Relaxed structures from a DFT study of gaseous ZnEt(NEt2); name: (diethylamido)(ethyl)zinc

They can include metastable forms and fragments. An ion may have rearranged or come apart. Learned potentials proposed many of the starting structures.

The neutral form of ZnEt(NEt2) (6 C, 15 H, 1 N and 1 Zn atoms, singlet), relaxed in ωB97X-D3(BJ):
23
pbc="F F F"
Zn 0.596 -0.236 -0.348
C 2.932 -1.52 0.839
C 2.354 -1.047 -0.504
H 3.034 -0.69 1.559
H 2.291 -2.279 1.318
H 3.933 -1.971 0.726
H 2.294 -1.896 -1.207
H 3.041 -0.321 -0.974
C -0.645 0.417 2.28
C -1.604 0.812 1.164
N -1.051 0.521 -0.139
C -1.917 0.876 -1.239
C -1.279 0.544 -2.582
H -0.424 -0.665 2.245
H 0.308 0.969 2.194
H -1.065 0.636 3.273
H -1.842 1.894 1.258
H -2.569 0.28 1.311
H -2.89 0.346 -1.161
H -2.163 1.959 -1.213
H -1.938 0.814 -3.422
H -1.067 -0.537 -2.661
H -0.331 1.095 -2.714

The cation of ZnEt(NEt2) (6 C, 15 H, 1 N and 1 Zn atoms, charge +1, doublet), relaxed in ωB97X-D3(BJ):
23
pbc="F F F"
Zn -0.112 -0.431 -0.645
C 0.528 0.251 -3.394
C -0.082 -0.859 -2.524
H 1.576 0.461 -3.125
H 0.521 -0.043 -4.456
H -0.033 1.196 -3.317
H -1.119 -1.075 -2.828
H 0.476 -1.803 -2.636
C 0.8 2.214 0.46
C 0.348 1.381 1.648
N -0.119 0.074 1.245
C -0.577 -0.83 2.274
C -1.04 -2.16 1.702
H -0.027 2.387 -0.249
H 1.641 1.737 -0.071
H 1.149 3.202 0.793
H -0.47 1.873 2.209
H 1.163 1.236 2.384
H -1.383 -0.32 2.836
H 0.249 -0.959 3
H -0.219 -2.679 1.179
H -1.383 -2.826 2.506
H -1.888 -2.025 1.009

The anion of ZnEt(NEt2) (6 C, 15 H, 1 N and 1 Zn atoms, charge -1, doublet), relaxed in ωB97X-D3(BJ):
23
pbc="F F F"
Zn 0.12 0.185 1.244
C 1.519 2.645 2.428
C 0.969 2.041 1.132
H 1.971 3.652 2.299
H 2.293 1.997 2.875
H 0.727 2.742 3.193
H 0.206 2.717 0.693
H 1.778 1.976 0.375
C -2.059 -2.35 0.643
C -1.227 -1.88 -0.547
N -0.716 -0.546 -0.359
C -0.285 0.069 -1.591
C 1.006 -0.504 -2.204
H -2.434 -3.378 0.492
H -2.918 -1.676 0.8
H -1.454 -2.329 1.563
H -0.432 -2.644 -0.73
H -1.867 -1.913 -1.462
H -0.126 1.149 -1.413
H -1.089 0 -2.365
H 0.898 -1.577 -2.436
H 1.84 -0.397 -1.491
H 1.279 0.019 -3.14
